Relaxed crystal structures

Co3Fe3O8 (R-3m), relaxed in r2SCAN:
{"group": "R-3m", "cell": {"a": 5.884, "c": 14.315}, "sites": [["Co", "6c", 0, 0, 0.3748], ["Co", "3a", 0, 0, 0], ["Fe", "9d", 0.5, 0, 0.5], ["O", "6c", 0, 0, 0.2411], ["O", "18h", 0.1521, 0.8479, 0.0827]]}

Co3Fe2TiO8 (R-3m), relaxed in r2SCAN:
{"group": "R-3m", "cell": {"a": 5.887, "c": 14.556}, "sites": [["Fe", "6c", 0, 0, 0.3697], ["Ti", "3a", 0, 0, 0], ["Co", "9d", 0.5, 0, 0.5], ["O", "6c", 0, 0, 0.242], ["O", "18h", 0.1574, 0.8426, 0.0795]]}

Co3Fe2TiO8 (R-3m), relaxed in r2SCAN+U:
{"group": "R-3m", "cell": {"a": 5.922, "c": 14.71}, "sites": [["Fe", "6c", 0, 0, 0.3693], ["Ti", "3a", 0, 0, 0], ["Co", "9d", 0.5, 0, 0.5], ["O", "6c", 0, 0, 0.2425], ["O", "18h", 0.1568, 0.8432, 0.0783]]}

CoFe5O8 (R-3m), relaxed in r2SCAN:
{"group": "R-3m", "cell": {"a": 5.931, "c": 14.253}, "sites": [["Fe", "6c", 0, 0, 0.3773], ["Co", "3a", 0, 0, 0], ["Fe", "9d", 0.5, 0, 0.5], ["O", "6c", 0, 0, 0.2447], ["O", "18h", 0.1609, 0.8391, 0.0867]]}

CoMn2Fe3O8 (R-3m), relaxed in r2SCAN:
{"group": "R-3m", "cell": {"a": 5.938, "c": 14.465}, "sites": [["Mn", "6c", 0, 0, 0.3735], ["Co", "3a", 0, 0, 0], ["Fe", "9d", 0.5, 0, 0.5], ["O", "6c", 0, 0, 0.2403], ["O", "18h", 0.15, 0.85, 0.083]]}

Ba2CoOsO6 (C2/m), relaxed in r2SCAN:
{"group": "C2/m", "cell": {"a": 9.817, "b": 5.81, "c": 10.111, "beta": 110.99}, "sites": [["Ba", "4i", 0.1264, 0, 0.3898], ["Ba", "4i", 0.292, 0, 0.863], ["Co", "2a", 0, 0, 0], ["Co", "2d", 0, 0.5, 0.5], ["Os", "4i", 0.404, 0, 0.2307], ["O", "4i", 0.1992, 0, 0.1201], ["O", "4i", 0.3955, 0, 0.6282], ["O", "8j", 0.05, 0.2596, 0.8773], ["O", "8j", 0.1218, 0.277, 0.6291]]}

CoMn2Fe3O8 (Cm), relaxed in r2SCAN:
{"group": "Cm", "cell": {"a": 10.317, "b": 5.881, "c": 5.9, "beta": 124.01}, "sites": [["Co", "2a", 0, 0, 0], ["Mn", "2a", 0.0036, 0, 0.5042], ["Fe", "4b", 0.2498, 0.2459, 0.0015], ["Mn", "2a", 0.38, 0, 0.6205], ["Fe", "2a", 0.6234, 0, 0.3832], ["O", "2a", 0.2604, 0, 0.7814], ["O", "2a", 0.2399, 0, 0.2246], ["O", "2a", 0.7434, 0, 0.2328], ["O", "2a", 0.758, 0, 0.7688], ["O", "4b", 0.0164, 0.2274, 0.7485], ["O", "4b", 0.9925, 0.2344, 0.2601]]}

CoMn2Fe3O8 (P-1), relaxed in r2SCAN:
{"group": "P-1", "cell": {"a": 5.889, "b": 5.94, "c": 6.015, "alpha": 88.85, "beta": 119.84, "gamma": 59.94}, "sites": [["Mn", "1a", 0, 0, 0], ["Mn", "1b", 0, 0, 0.5], ["Fe", "1d", 0.5, 0, 0], ["Co", "1e", 0.5, 0.5, 0], ["Fe", "2i", 0.7455, 0.6354, 0.6185], ["O", "2i", 0.4723, 0.7734, 0.7458], ["O", "2i", 0.4891, 0.7586, 0.2312], ["O", "2i", 0.0158, 0.2458, 0.7649], ["O", "2i", 0.0065, 0.7682, 0.7423]]}
